Relaxed structures from a DFT study of MoCl5 adsorbed on bare cubic TaN(100), distorted

They can include metastable forms and reference structures, such as a clean host or a free molecule. Learned potentials proposed many of the starting structures, and made any amorphous part.

A slab (5 Cl, 1 Mo, 48 N and 48 Ta atoms, net moment 0.4 μB), relaxed in r2SCAN+rVV10 with the first 32 atoms held:
102
Lattice="12.4087 0 0 0 12.4087 0 0 0 26" pbc="T T F"
N 0 0 5
N 3.102 0 5
N 6.204 0 5
N 9.306 0 5
Ta 1.551 1.551 5
Ta 4.653 1.551 5
Ta 7.755 1.551 5
Ta 10.858 1.551 5
N 0 3.102 5
N 3.102 3.102 5
N 6.204 3.102 5
N 9.306 3.102 5
Ta 1.551 4.653 5
Ta 4.653 4.653 5
Ta 7.755 4.653 5
Ta 10.858 4.653 5
N 0 6.204 5
N 3.102 6.204 5
N 6.204 6.204 5
N 9.306 6.204 5
Ta 1.551 7.755 5
Ta 4.653 7.755 5
Ta 7.755 7.755 5
Ta 10.858 7.755 5
N 0 9.306 5
N 3.102 9.306 5
N 6.204 9.306 5
N 9.306 9.306 5
Ta 1.551 10.858 5
Ta 4.653 10.858 5
Ta 7.755 10.858 5
Ta 10.858 10.858 5
N 4.61 7.555 7.049
Ta 0.153 0.002 7.108
N 4.718 1.379 7.097
N 1.526 1.724 7.136
N 7.701 1.749 7.102
Ta 12.247 3.115 7.109
N 7.709 4.482 7.108
N 10.839 4.83 7.12
N 4.611 4.855 7.051
Ta 0.158 6.207 7.135
Ta 2.881 6.204 7.09
N 10.835 7.579 7.131
N 7.709 7.927 7.097
Ta 12.248 9.289 7.11
N 1.523 10.687 7.139
N 7.7 10.659 7.113
N 4.718 11.031 7.101
N 10.875 11.03 7.138
Ta 3.016 0 7.212
Ta 6.429 0 7.151
Ta 9.164 -0.001 7.164
N 10.871 1.378 7.15
Ta 3.235 3.122 7.225
Ta 5.992 3.141 7.189
Ta 9.392 3.097 7.216
N 1.521 4.485 7.194
Ta 6.354 6.205 7.177
Ta 9.135 6.203 7.194
N 1.525 7.925 7.195
Ta 3.235 9.289 7.224
Ta 5.991 9.269 7.189
Ta 9.392 9.309 7.216
Ta 1.665 1.427 9.238
Ta 4.51 1.448 9.224
Ta 7.846 1.632 9.217
Ta 10.713 1.643 9.235
Ta 10.718 4.543 9.217
Ta 7.865 4.582 9.221
Ta 7.867 7.824 9.215
Ta 4.68 7.885 9.25
Ta 10.72 7.861 9.222
Ta 7.843 10.775 9.22
Ta 10.71 10.76 9.23
Ta 1.664 10.979 9.238
Ta 4.51 10.96 9.225
N 12.401 -0.001 9.35
N 12.357 3.07 9.309
Ta 4.679 4.521 9.252
N 3.228 6.204 9.332
N 6.242 6.202 9.322
N 12.285 6.203 9.307
N 12.357 9.338 9.311
N 6.223 12.407 9.35
N 6.209 3.019 9.412
N 6.208 9.388 9.412
N 3.02 3.086 9.468
Ta 1.553 4.759 9.485
N 9.303 6.203 9.538
Ta 1.552 7.648 9.486
N 3.021 9.321 9.468
N 9.316 12.407 9.548
N 9.278 3.093 9.895
N 9.277 9.314 9.894
N 3.104 0 9.955
Mo 2.756 6.204 11.508
Cl 4.613 4.517 11.707
Cl 4.617 7.887 11.705
Cl 1.051 4.494 11.823
Cl 1.053 7.916 11.824
Cl 2.874 6.204 13.891

A slab (5 Cl, 1 Mo, 48 N and 48 Ta atoms, net moment 0.4 μB), relaxed in r2SCAN+rVV10 with the first 32 atoms held:
102
Lattice="12.4087 0 0 0 12.4087 0 0 0 26" pbc="T T F"
N 0 0 5
N 3.102 0 5
N 6.204 0 5
N 9.306 0 5
Ta 1.551 1.551 5
Ta 4.653 1.551 5
Ta 7.755 1.551 5
Ta 10.858 1.551 5
N 0 3.102 5
N 3.102 3.102 5
N 6.204 3.102 5
N 9.306 3.102 5
Ta 1.551 4.653 5
Ta 4.653 4.653 5
Ta 7.755 4.653 5
Ta 10.858 4.653 5
N 0 6.204 5
N 3.102 6.204 5
N 6.204 6.204 5
N 9.306 6.204 5
Ta 1.551 7.755 5
Ta 4.653 7.755 5
Ta 7.755 7.755 5
Ta 10.858 7.755 5
N 0 9.306 5
N 3.102 9.306 5
N 6.204 9.306 5
N 9.306 9.306 5
Ta 1.551 10.858 5
Ta 4.653 10.858 5
Ta 7.755 10.858 5
Ta 10.858 10.858 5
N 4.691 7.556 7.048
Ta 9.154 0.002 7.107
N 4.586 1.38 7.098
N 7.781 1.724 7.135
N 1.606 1.751 7.104
Ta 9.468 3.116 7.11
N 1.593 4.481 7.111
N 10.876 4.831 7.118
N 4.699 4.856 7.052
Ta 6.424 6.207 7.09
Ta 9.148 6.208 7.135
N 10.879 7.579 7.134
N 1.6 7.926 7.095
Ta 9.467 9.29 7.11
N 1.604 10.66 7.114
N 7.782 10.687 7.14
N 4.59 11.033 7.102
N 10.841 11.031 7.137
Ta 0.141 0.001 7.165
Ta 2.878 0.001 7.151
Ta 6.29 0 7.211
N 10.842 1.378 7.152
Ta 3.313 3.143 7.19
Ta 6.071 3.122 7.223
Ta 12.322 3.097 7.216
N 7.784 4.487 7.191
Ta 0.17 6.204 7.195
Ta 2.951 6.201 7.177
N 7.782 7.927 7.196
Ta 3.316 9.273 7.186
Ta 6.072 9.288 7.226
Ta 12.323 9.309 7.216
Ta 4.796 1.449 9.224
Ta 7.642 1.43 9.236
Ta 1.462 1.627 9.216
Ta 11.001 1.639 9.235
Ta 10.996 4.541 9.216
Ta 1.441 4.583 9.221
Ta 1.44 7.819 9.214
Ta 10.994 7.857 9.221
Ta 1.465 10.775 9.219
Ta 11.005 10.759 9.229
Ta 4.796 10.96 9.225
Ta 7.643 10.981 9.239
N 9.357 3.069 9.309
Ta 4.624 4.522 9.252
N 3.063 6.203 9.322
N 6.078 6.205 9.332
N 9.429 6.202 9.307
Ta 4.63 7.888 9.25
N 9.359 9.338 9.312
N 9.313 0 9.35
N 3.097 3.018 9.413
N 3.099 9.386 9.41
N 3.083 12.407 9.351
N 6.285 3.088 9.466
Ta 7.753 4.761 9.484
N 0.003 6.201 9.542
Ta 7.753 7.651 9.486
N 6.287 9.324 9.471
N 12.399 12.405 9.551
N 0.029 3.091 9.887
N 0.031 9.312 9.886
N 6.202 0.003 9.953
Mo 6.549 6.205 11.509
Cl 4.692 4.518 11.706
Cl 4.689 7.889 11.706
Cl 8.255 4.495 11.823
Cl 8.251 7.917 11.825
Cl 6.431 6.203 13.892

A slab (5 Cl, 1 Mo, 48 N and 48 Ta atoms, net moment 1.3 μB), relaxed in r2SCAN+rVV10 with the first 32 atoms held:
102
Lattice="12.4087 0 0 0 12.4087 0 0 0 26" pbc="T T F"
N 0 0 5
N 3.102 0 5
N 6.204 0 5
N 9.306 0 5
Ta 1.551 1.551 5
Ta 4.653 1.551 5
Ta 7.755 1.551 5
Ta 10.858 1.551 5
N 0 3.102 5
N 3.102 3.102 5
N 6.204 3.102 5
N 9.306 3.102 5
Ta 1.551 4.653 5
Ta 4.653 4.653 5
Ta 7.755 4.653 5
Ta 10.858 4.653 5
N 0 6.204 5
N 3.102 6.204 5
N 6.204 6.204 5
N 9.306 6.204 5
Ta 1.551 7.755 5
Ta 4.653 7.755 5
Ta 7.755 7.755 5
Ta 10.858 7.755 5
N 0 9.306 5
N 3.102 9.306 5
N 6.204 9.306 5
N 9.306 9.306 5
Ta 1.551 10.858 5
Ta 4.653 10.858 5
Ta 7.755 10.858 5
Ta 10.858 10.858 5
Ta 2.921 0.013 7.125
N 4.662 1.354 7.118
N 10.853 1.374 7.099
N 1.565 1.744 7.125
N 7.751 1.703 7.062
Ta 3.312 3.089 7.122
Ta 9.473 3.096 7.11
N 1.566 4.461 7.102
N 7.758 4.477 7.126
Ta 2.914 6.207 7.132
Ta 9.142 6.193 7.133
N 4.648 7.559 7.119
N 10.85 7.572 7.148
N 1.581 7.94 7.13
Ta 3.302 9.295 7.119
Ta 9.463 9.293 7.124
N 1.589 10.677 7.117
N 7.77 10.672 7.131
N 4.636 11.038 7.141
N 10.853 11.02 7.133
Ta 9.126 12.398 7.119
Ta 0.131 0.01 7.237
Ta 6.061 3.086 7.202
N 4.631 4.839 7.156
N 10.853 4.823 7.152
Ta 0.13 6.203 7.223
N 7.758 7.914 7.175
Ta 12.308 9.302 7.24
Ta 12.279 3.087 7.271
Ta 6.334 6.183 7.302
Ta 6.085 9.313 7.267
Ta 6.346 12.405 7.293
Ta 1.462 1.517 9.215
Ta 10.959 4.604 9.224
Ta 1.478 4.705 9.193
Ta 4.748 4.687 9.225
Ta 1.472 7.762 9.223
Ta 4.742 7.771 9.217
Ta 10.978 7.821 9.237
Ta 1.45 10.832 9.209
Ta 4.729 10.802 9.222
Ta 10.958 10.76 9.22
Ta 10.938 1.623 9.304
N 9.316 3.121 9.254
N 3.09 3.164 9.272
Ta 7.698 4.71 9.336
Ta 7.683 7.677 9.257
N 3.05 12.355 9.316
N 9.36 12.402 9.253
Ta 7.651 1.5 9.393
Ta 4.659 1.552 9.378
N 3.086 6.216 9.406
N 9.338 6.216 9.375
N 3.125 9.292 9.408
N 9.328 9.292 9.367
Ta 7.691 10.98 9.358
N 6.2 3.105 9.456
N 0.103 3.136 9.629
N 6.268 9.296 9.617
N 6.087 12.399 9.582
N 12.379 12.373 9.567
N 6.147 6.232 9.721
N 12.378 6.215 9.653
N 0.05 9.294 9.774
Cl 4.094 1.631 11.676
Cl 10.714 1.647 11.799
Cl 8.02 4.138 11.813
Cl 8.1 11.415 11.837
Mo 8.255 1.556 11.99
Cl 6.681 1.535 13.656

The free adsorbate (5 Cl and 1 Mo atoms, net moment 1 μB), relaxed in r2SCAN+rVV10:
6
pbc="F F F"
Mo 0.003 0 0.076
Cl 0.065 0.001 2.261
Cl 1.526 1.542 -0.63
Cl -1.56 -1.541 -0.54
Cl -1.557 1.542 -0.54
Cl 1.523 -1.544 -0.628

A slab (5 Cl, 1 Mo, 48 N and 48 Ta atoms), relaxed in rev-vdW-DF2 with the first 32 atoms held:
102
Lattice="12.4534 0 0 0 12.4534 0 0 0 26.0936" pbc="T T F"
N 0 0 5.018
N 3.113 0 5.018
N 6.226 0 5.018
N 9.339 0 5.018
Ta 1.557 1.557 5.018
Ta 4.67 1.557 5.018
Ta 7.783 1.557 5.018
Ta 10.897 1.557 5.018
N 0 3.113 5.018
N 3.113 3.113 5.018
N 6.226 3.113 5.018
N 9.339 3.113 5.018
Ta 1.557 4.67 5.018
Ta 4.67 4.67 5.018
Ta 7.783 4.67 5.018
Ta 10.897 4.67 5.018
N 0 6.226 5.018
N 3.113 6.226 5.018
N 6.226 6.226 5.018
N 9.339 6.226 5.018
Ta 1.557 7.783 5.018
Ta 4.67 7.783 5.018
Ta 7.783 7.783 5.018
Ta 10.897 7.783 5.018
N 0 9.339 5.018
N 3.113 9.339 5.018
N 6.226 9.339 5.018
N 9.339 9.339 5.018
Ta 1.557 10.897 5.018
Ta 4.67 10.897 5.018
Ta 7.783 10.897 5.018
Ta 10.897 10.897 5.018
N 4.699 1.386 7.147
N 7.749 1.743 7.15
N 7.749 4.502 7.143
N 10.888 4.843 7.142
N 4.642 4.851 7.092
Ta 2.921 6.227 7.126
N 4.642 7.603 7.092
N 10.888 7.61 7.142
N 7.749 7.952 7.142
N 7.749 10.709 7.15
N 4.699 11.067 7.147
Ta 0.14 0 7.154
Ta 6.414 -0.001 7.171
Ta 9.209 0 7.209
N 10.904 1.389 7.163
N 1.535 1.723 7.163
Ta 6.037 3.13 7.204
Ta 9.437 3.112 7.243
Ta 12.297 3.119 7.152
N 1.531 4.507 7.213
Ta 0.169 6.226 7.176
Ta 6.365 6.226 7.197
Ta 9.19 6.227 7.228
N 1.531 7.946 7.213
Ta 6.037 9.323 7.204
Ta 9.437 9.34 7.243
Ta 12.298 9.335 7.152
N 1.535 10.73 7.162
N 10.903 11.064 7.163
Ta 3.009 0 7.25
Ta 3.23 3.137 7.256
Ta 3.23 9.315 7.255
Ta 10.79 4.582 9.249
Ta 10.789 7.871 9.249
Ta 1.634 1.458 9.269
Ta 4.561 1.503 9.263
Ta 7.845 1.591 9.261
Ta 10.772 1.607 9.265
Ta 4.707 4.545 9.301
Ta 7.878 4.638 9.259
Ta 7.878 7.815 9.259
Ta 4.706 7.908 9.3
Ta 10.771 10.845 9.265
Ta 7.845 10.862 9.261
Ta 1.634 10.995 9.269
Ta 4.561 10.95 9.263
N 6.242 0 9.424
N 12.428 0 9.415
N 12.416 3.078 9.359
N 3.217 6.227 9.371
N 6.26 6.227 9.38
N 12.344 6.227 9.351
N 12.416 9.375 9.359
N 6.238 3.044 9.455
N 3.037 3.093 9.52
Ta 1.572 4.744 9.529
Ta 1.571 7.709 9.528
N 3.037 9.36 9.52
N 6.239 9.41 9.455
N 9.334 0 9.628
N 9.343 6.226 9.593
N 3.128 0 9.823
N 9.306 3.101 9.79
N 9.306 9.352 9.79
Mo 2.746 6.227 11.527
Cl 4.619 4.551 11.754
Cl 4.619 7.902 11.754
Cl 1.035 4.526 11.869
Cl 1.035 7.927 11.869
Cl 2.876 6.226 13.918

A slab (5 Cl, 1 Mo, 48 N and 48 Ta atoms), relaxed in vdW-DF2 with the first 32 atoms held:
102
Lattice="12.7711 0 0 0 12.7711 0 0 0 26.7592" pbc="T T F"
N 0 0 5.146
N 3.193 0 5.146
N 6.385 0 5.146
N 9.578 0 5.146
Ta 1.596 1.596 5.146
Ta 4.789 1.596 5.146
Ta 7.981 1.596 5.146
Ta 11.175 1.596 5.146
N 0 3.193 5.146
N 3.193 3.193 5.146
N 6.385 3.193 5.146
N 9.578 3.193 5.146
Ta 1.596 4.789 5.146
Ta 4.789 4.789 5.146
Ta 7.981 4.789 5.146
Ta 11.175 4.789 5.146
N 0 6.385 5.146
N 3.193 6.385 5.146
N 6.385 6.385 5.146
N 9.578 6.385 5.146
Ta 1.596 7.981 5.146
Ta 4.789 7.981 5.146
Ta 7.981 7.981 5.146
Ta 11.175 7.981 5.146
N 0 9.578 5.146
N 3.193 9.578 5.146
N 6.385 9.578 5.146
N 9.578 9.578 5.146
Ta 1.596 11.175 5.146
Ta 4.789 11.175 5.146
Ta 7.981 11.175 5.146
Ta 11.175 11.175 5.146
Ta 0.151 -0.001 7.32
N 4.862 1.421 7.313
N 7.907 1.793 7.33
Ta 12.623 3.211 7.321
N 7.907 4.628 7.326
N 4.723 4.997 7.257
N 11.159 4.962 7.346
Ta 0.172 6.386 7.349
Ta 2.945 6.385 7.29
N 4.723 7.773 7.256
N 11.159 7.808 7.345
N 7.908 8.143 7.326
Ta 12.624 9.558 7.321
N 7.907 10.976 7.331
N 4.862 11.348 7.313
Ta 6.63 -0.001 7.361
Ta 9.431 -0.001 7.377
N 11.196 1.43 7.376
N 1.559 1.769 7.377
Ta 3.326 3.208 7.447
Ta 6.15 3.234 7.399
N 1.569 4.617 7.427
Ta 6.527 6.386 7.391
Ta 9.399 6.385 7.394
N 1.569 8.153 7.428
Ta 6.151 9.536 7.4
Ta 3.328 9.562 7.446
N 1.56 11.001 7.377
N 11.197 11.339 7.376
Ta 3.112 0 7.459
Ta 9.642 3.187 7.461
Ta 9.643 9.583 7.461
Ta 1.721 1.45 9.546
Ta 4.614 1.47 9.525
Ta 8.087 1.721 9.531
Ta 4.827 4.637 9.53
Ta 8.139 4.689 9.531
Ta 11.011 4.659 9.522
N 6.388 6.385 9.538
Ta 4.829 8.133 9.529
Ta 8.14 8.081 9.531
Ta 11.011 8.111 9.522
Ta 8.087 11.049 9.53
Ta 1.721 11.321 9.546
Ta 4.614 11.299 9.525
N 0.024 0 9.599
N 6.378 -0.001 9.57
Ta 10.995 1.729 9.552
N 12.683 3.171 9.578
N 3.269 6.385 9.617
N 12.674 6.386 9.551
N 12.684 9.6 9.578
Ta 10.995 11.041 9.552
N 6.394 3.126 9.663
N 3.081 3.188 9.749
N 3.081 9.583 9.748
N 6.395 9.644 9.663
N 9.585 0 9.784
N 9.571 6.385 9.786
Ta 1.591 4.889 9.861
Ta 1.592 7.882 9.862
N 3.188 -0.001 10.29
N 9.554 3.186 10.28
N 9.555 9.584 10.28
Mo 2.783 6.386 11.863
Cl 4.744 4.66 12.04
Cl 4.745 8.111 12.04
Cl 0.994 4.622 12.224
Cl 0.995 8.15 12.224
Cl 2.94 6.386 14.298
